Relaxed structures: amorphous Hf62Al22Si8Zr8 oxide

A learned potential made each cell by melting and quenching, and DFT then relaxed it at 0 K.

A cell of the glass, with its volume free (Al8Hf22O68Si3Zr3), relaxed in r2SCAN+rVV10:
104
Lattice="10.8173 0 0 0 10.8173 0 0 0 10.8173" pbc="T T T"
O 6.991 4.088 0.137
Al 10.384 1.759 0.263
Hf 1.483 10.33 0.342
O 9.927 6.698 0.354
Al 5.959 8.389 0.423
O 3.986 4.892 0.721
Zr 4.64 0.442 0.842
O 1.439 5.027 0.79
O 7.676 9.107 0.775
Hf 2.756 6.518 0.877
O 2.619 0.992 1.052
O 6.641 1.148 1.055
Hf 10.316 4.76 1.089
Hf 2.645 3.224 1.179
O 1.873 8.53 1.216
O 6.34 6.706 1.345
O 10.803 0.372 1.509
O 0.423 2.82 1.526
Hf 9.34 8.316 1.527
O 5.013 9.472 1.479
O 4.34 2.502 1.993
O 8.664 4.604 2.3
Al 7.335 5.855 2.483
O 2.959 6.738 2.82
Hf 7.099 0.805 2.98
O 8.87 1.881 2.991
O 0.275 5.695 3.036
O 8.453 7.142 2.981
O 10.655 8.545 2.97
Hf 0.057 1.506 3.184
O 2.397 3.892 3.19
Hf 1.877 8.238 3.337
O 5.1 0.572 3.445
O 2.01 1.439 3.66
O 7.668 9.887 3.651
O 6.677 4.933 3.816
Hf 3.875 2.312 3.95
Si 1.081 4.531 3.902
O 10.719 3.387 4.047
O 2.915 9.711 4.076
Hf 8.458 3.581 4.192
Zr 9.907 6.991 4.426
O 6.911 2.181 4.483
Al 4.591 10.358 4.845
O 0.129 0.395 4.929
Al 2 0.173 5.001
O 4.586 3.789 5.055
O 0.914 7.773 5.119
O 5.35 8.775 5.084
Si 5.813 4.809 5.243
O 1.441 5.17 5.321
O 9.202 5.3 5.281
O 3.568 0.902 5.468
Hf 7.389 9.434 5.572
O 9.257 8.461 5.679
O 5.39 6.185 5.862
O 9.142 2.621 6.009
O 8.375 0.277 6.103
O 7.05 4.072 6.09
O 5.932 0.048 6.243
Al 9.999 0.97 6.369
Al 0.115 8.947 6.404
O 1.741 9.908 6.45
Al 4.937 7.747 6.506
Hf 7.126 1.868 6.589
Hf 1.645 5.965 7.074
O 6.726 8.077 7.148
Hf 8.857 4.465 7.206
O 0.492 1.895 7.345
O 3.312 7.078 7.295
O 5.363 2.208 7.42
O 0.259 7.512 7.528
O 10.359 10.341 7.471
O 2.404 4.195 7.738
O 4.427 9.177 7.677
O 10.762 4.824 7.879
Hf 1.459 0.209 8.108
O 3.183 1.181 8.098
O 8.236 6.058 8.108
Hf 5.085 0.195 8.3
O 7.969 3.054 8.33
Si 7.5 7.431 8.415
O 7.173 0.657 8.534
Hf 3.993 3.143 8.506
Hf 0.849 3.248 8.787
O 5.107 4.713 8.844
O 8.694 8.478 8.853
Zr 3.254 8.306 9.083
O 1.35 9.281 9.251
Hf 10.736 7.785 9.482
O 1.758 6.828 9.663
O 6.56 7.214 9.708
O 0.699 1.099 9.86
O 5.094 1.784 9.912
O 6.041 9.825 9.899
Hf 8.093 10.177 9.883
O 2.491 3.09 9.986
O 3.435 10.212 10.031
Hf 7.113 2.337 10.076
O 10.2 3.492 10.261
O 8.804 1.179 10.541
Hf 5.66 5.479 10.555
O 4.287 7.42 10.593
O 10.171 9.333 10.727

A cell of the glass, with its volume free (Al8Hf22O66Si2Zr3), relaxed in r2SCAN+rVV10:
101
Lattice="10.5442 0 0 0 10.5442 0 0 0 10.5442" pbc="T T T"
O 7.984 1.998 0.091
O 3.889 0.663 0.208
O 10.05 8.475 0.25
Al 3.124 7.346 0.535
O 2.322 8.955 0.535
O 1.54 6.43 0.584
O 2.303 3.232 0.726
Hf 5.448 4.996 0.839
O 4.908 8.518 0.872
O 5.139 2.989 0.979
Al 0.592 9.83 1.007
O 6.908 0.068 1.144
O 10.099 4.817 1.219
Si 8.205 1.046 1.394
O 7.334 4.445 1.494
O 3.83 5.945 1.47
O 8.27 6.905 1.596
Hf 6.935 8.427 1.573
Hf 10.303 6.808 1.663
O 9.621 0.348 1.774
Hf 3.669 10.039 1.863
O 1.753 0.343 2.052
O 0.328 8.612 2.639
O 4.109 1.428 2.659
O 7.894 2 2.749
Zr 2.055 2.277 2.69
Hf 5.843 2.607 2.803
O 3.128 8.19 2.844
O 6.103 7.056 2.898
Al 3.046 5.476 2.953
O 7.862 9.185 3.129
O 1.404 5.998 3.257
O 3.31 3.804 3.418
Zr 7.653 5.742 3.366
O 0.38 3.179 3.535
O 5.916 4.408 3.613
O 4.824 9.919 3.59
O 9.609 6.355 3.693
Al 9.291 2.518 3.857
Zr 9.551 9.784 3.896
Hf 1.653 7.922 4.216
O 3.953 6.094 4.322
Hf 4.812 8.004 4.282
Al 4.126 0.811 4.44
O 2.395 1.181 4.494
O 8.769 4.011 4.62
O 5.184 2.238 4.747
O 9.523 1.066 4.765
Hf 0.216 5.058 4.822
O 0.838 9.57 4.971
Hf 4.425 4.37 5.275
O 7.421 6.251 5.364
O 3.181 8.287 5.507
O 5.998 8.673 5.621
O 8.738 9.316 5.733
O 2.061 4.417 5.785
O 1.046 6.805 5.829
O 7.448 2.035 6.019
O 4.108 0.38 6.192
Hf 1.907 0.163 6.266
Hf 7.499 7.856 6.464
O 6.089 4.11 6.58
O 1.26 2.129 6.683
Hf 8.167 3.8 6.744
O 9.782 5.123 6.658
Hf 8.749 0.568 6.799
Hf 5.551 1.659 6.805
O 3.845 3.038 6.856
O 4.142 5.784 6.921
Si 2.26 3.343 6.982
O 0.139 0.123 7.333
Hf 2.661 7.157 7.26
O 6.813 0.126 7.423
O 9.312 2.41 7.671
O 2.24 9.116 7.664
Al 10.191 6.276 7.942
O 6.217 7.288 7.931
O 9.136 7.702 8.003
Hf 5.68 5.358 8.237
O 1.35 6.174 8.406
O 2.685 1.175 8.532
O 1.976 3.585 8.601
Hf 0.513 1.609 8.716
O 7.494 4.378 8.683
O 5.525 1.909 8.847
O 5.046 9.69 9.043
O 8.719 10.477 8.961
O 3.688 7.482 9.308
O 9.773 5.425 9.423
Al 8.987 8.773 9.421
Hf 2.987 9.882 9.353
Hf 6.697 0.302 9.462
Al 5.53 8.018 9.502
O 4.51 4.434 9.593
Hf 3.739 2.497 9.893
O 0.932 0.165 10.02
O 7.254 8.701 10.017
O 10.378 2.97 10.078
Hf 1.06 4.714 10.149
O 6.065 6.372 10.173
Hf 8.666 4.012 10.426

A cell of the glass, with its volume free (Al8Hf22O66Si3Zr2), relaxed in r2SCAN+rVV10:
101
Lattice="10.7187 0 0 0 10.7187 0 0 0 10.7187" pbc="T T T"
O 9.455 3.776 0.232
Al 9.668 5.59 0.254
Hf 1.949 5.896 0.412
O 6.237 4.486 0.606
O 3.647 9.582 0.601
Hf 7.581 0.216 0.665
O 5.292 7.441 0.651
Al 0.465 3.25 1.091
O 3.756 5.394 1.119
Hf 7.101 7.113 1.349
O 8.141 8.989 1.324
O 2.297 3.003 1.497
Hf 7.776 3.568 1.513
O 0.356 5.032 1.496
Hf 4.4 3.597 1.686
O 8.548 5.653 1.664
O 5.979 0.227 1.967
O 2.234 7.272 2.046
O 8.096 1.611 2.367
Hf 4.06 10.24 2.373
O 0.195 2.298 2.573
O 10.517 7.538 2.646
Hf 4.245 6.698 2.664
Al 9.236 8.793 2.721
O 4.083 1.771 2.77
O 6.174 3.356 2.854
O 6.152 6.018 2.873
O 4.711 8.558 3.09
O 8.833 3.877 3.295
O 8.149 7.503 3.345
Hf 2.092 1.952 3.39
Si 1.306 7.245 3.383
O 2.231 10.717 3.367
Hf 9.577 5.747 3.491
O 9.821 10.198 3.546
Hf 6.234 1.422 3.626
O 3.898 4.736 3.585
Hf 9.45 2.057 3.972
O 0.869 5.757 4.029
O 3.026 6.986 4.376
O 5.158 10.658 4.461
Hf 5.782 4.594 4.64
O 1.165 8.335 4.593
O 7.842 1.156 4.959
O 0.502 1.399 4.96
O 5.288 2.58 5.043
Al 7.44 7.298 4.993
Hf 0.363 10.116 5.13
O 2.353 3.127 5.156
O 7.12 8.986 5.247
O 8.804 6.157 5.314
Hf 2.516 5.235 5.393
O 5.923 6.506 5.437
O 9.838 3.422 5.527
Si 5.672 9.642 5.584
Al 2.808 8.273 5.685
O 7.19 4.117 5.928
O 4.531 8.616 6.052
O 4.316 4.759 6.243
O 2.009 9.701 6.34
Al 7.994 0.196 6.445
O 9.514 9.928 6.357
Hf 4.237 2.612 6.696
Zr 0.749 2.796 6.676
O 3.818 0.676 6.755
O 1.066 5.032 6.781
Hf 8.807 4.611 6.897
O 2.771 6.917 6.901
O 6.287 10.493 6.903
Hf 5.04 6.73 7.372
Al 2.326 0.182 7.573
O 0.696 0.853 7.645
O 7.043 6.868 7.725
O 2.518 2.806 7.827
O 8.626 1.035 7.867
O 9.562 6.343 7.94
O 10.195 3.445 8.067
O 5.431 2.157 8.219
O 0.584 8.592 8.25
Hf 1.049 6.696 8.279
Zr 9.951 10.071 8.5
O 7.835 3.881 8.617
Hf 5.04 10.7 8.567
O 5.066 5.263 8.695
Si 8.317 7.163 8.672
O 4.742 8.587 8.673
O 8.526 8.747 8.788
O 3.079 0.465 9.159
Hf 9.197 2.321 9.408
Hf 6.004 3.718 9.448
Hf 2.473 2.485 9.835
O 2.002 4.43 9.826
O 2.651 7.21 9.759
O 6.329 10.556 9.975
O 0.192 6.464 10.119
O 9.346 0.355 10.243
O 8.187 6.559 10.215
Al 4.055 8.22 10.288
O 0.554 2.17 10.367
O 7.431 2.228 10.638
O 4.377 2.775 10.56

A cell of the glass, with its volume free (Al6Hf21O63Si3Zr3), relaxed in r2SCAN+rVV10:
96
Lattice="10.5175 0 0 0 10.5175 0 0 0 10.5175" pbc="T T T"
O 1.393 1.326 0.139
O 0.611 6.135 0.128
Hf 4.932 7.918 0.168
Hf 4.916 0.466 0.38
Al 3.37 3.554 0.512
O 7.371 3.908 0.618
O 8.395 6.187 0.571
O 8.554 9.177 0.7
O 6.613 1.403 0.962
O 4.758 4.506 0.963
Si 9.839 5.822 1.118
O 9.985 4.209 1.33
O 9.42 1.042 1.386
O 3.404 7.384 1.463
Hf 1.344 7.707 1.478
Hf 7.942 2.443 1.844
Hf 6.469 5.366 1.804
O 0.882 9.816 1.849
Al 1.917 1.155 1.856
O 2.518 2.875 1.883
Al 7.328 8.938 1.947
O 5.676 9.692 1.889
O 3.533 0.486 2.073
O 6.347 7.454 2.109
O 10.18 6.908 2.278
O 1.936 5.475 2.493
Hf 0.93 3.805 2.671
O 6.7 3.559 3.045
Hf 9.887 10.434 3.097
O 0.761 1.583 3.226
Hf 3.352 6.522 3.431
O 7.697 5.947 3.477
O 1.767 7.933 3.55
O 8.131 9.418 3.453
O 5.154 5.662 3.644
Hf 4.649 10.253 3.558
O 9.63 3.819 3.734
O 6.026 1.176 3.865
O 8.734 1.38 3.993
O 4.273 8.242 4.097
Hf 6.304 7.183 4.46
O 1.467 3.582 4.676
Hf 5.832 3.067 4.79
Hf 8.803 5.211 4.968
O 0.163 9.896 4.994
Hf 10.265 2.398 5.145
O 6.072 9.256 5.117
O 3.757 0.233 5.313
Zr 7.435 0.263 5.293
O 4.013 3.595 5.365
O 2.702 5.843 5.358
Hf 1.104 8.098 5.398
O 10.185 6.697 5.52
Si 2.546 4.211 5.666
O 7.322 3.868 5.81
O 7.639 6.689 5.919
Al 4.46 8.753 6.04
O 5.076 7.049 6.231
O 5.867 1.464 6.299
O 9.804 3.987 6.3
O 8.802 1.489 6.497
O 2.742 8.428 6.526
O 8.444 9.449 6.485
O 0.86 1.624 6.658
Si 4.415 0.777 6.752
Hf 10.179 0.005 7.149
Hf 8.986 7.56 7.113
O 2.114 4.159 7.235
O 0.274 8.562 7.324
Zr 3.822 6.034 7.508
O 4.65 9.85 7.463
O 3.47 1.699 7.646
Hf 8.427 3.244 7.744
O 1.916 6.639 8.241
O 4.7 4.586 8.38
O 9.485 6.036 8.417
Hf 1.756 2.176 8.545
O 1.207 0.09 8.576
O 7.377 4.749 8.573
O 7.02 2.235 8.731
O 10.295 3.139 8.703
O 7.804 7.874 8.74
Hf 2.392 8.738 8.65
Zr 0.747 5.129 8.82
O 4.082 7.477 8.92
O 9.104 10.421 8.956
Al 7.747 6.23 9.452
Hf 5.946 3.626 9.634
Al 7.805 9.393 9.618
O 2.135 3.865 9.804
O 6.111 9.527 9.968
O 4.31 2.264 10.207
O 0.99 8.61 10.165
O 3.554 9.575 10.176
O 6.11 6.331 10.307
Hf 0.009 10.404 10.455

A cell of the glass, with its volume free (Al8Hf21O66Si3Zr3), relaxed in r2SCAN+rVV10:
101
Lattice="10.7332 0 0 0 10.7332 0 0 0 10.7332" pbc="T T T"
O 0.229 6.832 0.009
O 3.375 2.897 0.132
O 8.825 3.977 0.123
O 5.319 9.855 0.149
O 8.73 8.26 0.392
O 5.572 4.724 0.714
O 0.944 1.692 0.82
O 6.078 7.253 0.927
O 0.217 9.187 0.96
Hf 9.671 2.461 1.127
Al 3.76 9.583 1.074
Hf 7.575 5.168 1.187
O 2.973 7.91 1.221
O 5.517 2.38 1.445
O 3.076 5.446 1.374
Al 10.119 7.561 1.512
O 8.933 0.573 1.642
Hf 3.964 3.689 1.998
Si 6.058 8.255 2.213
O 2.963 10.695 2.205
O 7.998 3.405 2.293
O 8.775 6.39 2.278
Si 2.578 6.723 2.308
O 7.465 8.981 2.5
O 4.796 9.182 2.504
Hf 1.487 1.192 2.727
O 0.982 6.808 2.715
O 10.624 2.58 2.982
O 2.727 2.647 3.065
Zr 6.588 2.522 3.443
O 6.087 7.181 3.421
O 9.856 8.33 3.438
Hf 8.703 10.243 3.44
O 5.86 0.73 3.549
O 5.126 4.096 3.604
O 3.47 6.539 3.649
O 10.677 0.158 3.937
Hf 4.204 10.583 4.026
Hf 8.07 7.303 4.141
O 8.29 1.361 4.183
Al 0.324 7.111 4.411
O 7.231 5.44 4.486
O 2.31 0.529 4.744
Hf 5.103 5.9 4.665
Hf 9.99 2.114 4.835
O 4.483 8.99 5.068
O 7.86 9.241 5.066
O 1.482 8.236 5.264
O 9.45 3.939 5.39
O 6.66 3.046 5.542
O 1.089 5.816 5.495
O 9.543 6.792 5.509
Al 7.783 4.41 5.735
Hf 0.71 10.037 5.71
O 1.153 2.745 5.888
O 4.556 0.877 5.969
O 5.966 7.172 6.059
O 3.858 5.726 6.349
O 10.09 0.786 6.413
Si 5.075 8.447 6.453
Hf 2.745 1.614 6.569
Hf 0.291 4.396 6.715
O 9.979 9.049 6.688
Hf 2.268 7.019 6.778
O 7.573 0.877 7.109
Hf 5.966 1.922 7.123
O 4.056 3.061 7.134
Hf 8.069 9.722 7.095
O 1.722 0.022 7.258
O 7.591 5.029 7.285
Al 9.824 7.307 7.301
O 3.688 8.385 7.373
O 5.959 9.47 7.371
Al 3.661 4.62 7.704
O 9.893 3.076 7.92
O 1.912 5.015 7.876
O 0.81 7.615 8.042
O 8.244 7.744 7.951
O 10.13 5.634 8.202
Hf 10.72 1.2 8.325
O 1.746 2.084 8.661
Hf 8.466 4.288 8.823
O 4.924 1.141 8.893
O 6.792 3.003 8.852
Hf 4.659 9.831 9.083
O 4.507 4.714 9.217
O 0.034 10.036 9.238
O 5.246 7.718 9.33
O 7.87 9.885 9.279
Al 0.935 5.672 9.53
O 2.554 6.693 9.614
Zr 7.296 7.873 9.744
O 9.564 1.464 10.018
O 7.66 5.881 9.991
Zr 1.275 8.507 10.029
O 2.914 9.736 10.124
Hf 5.28 2.836 10.187
Al 1.744 2.725 10.318
O 0.791 4.142 10.354
Hf 4.364 6.301 10.479
Hf 9.337 10.18 10.667
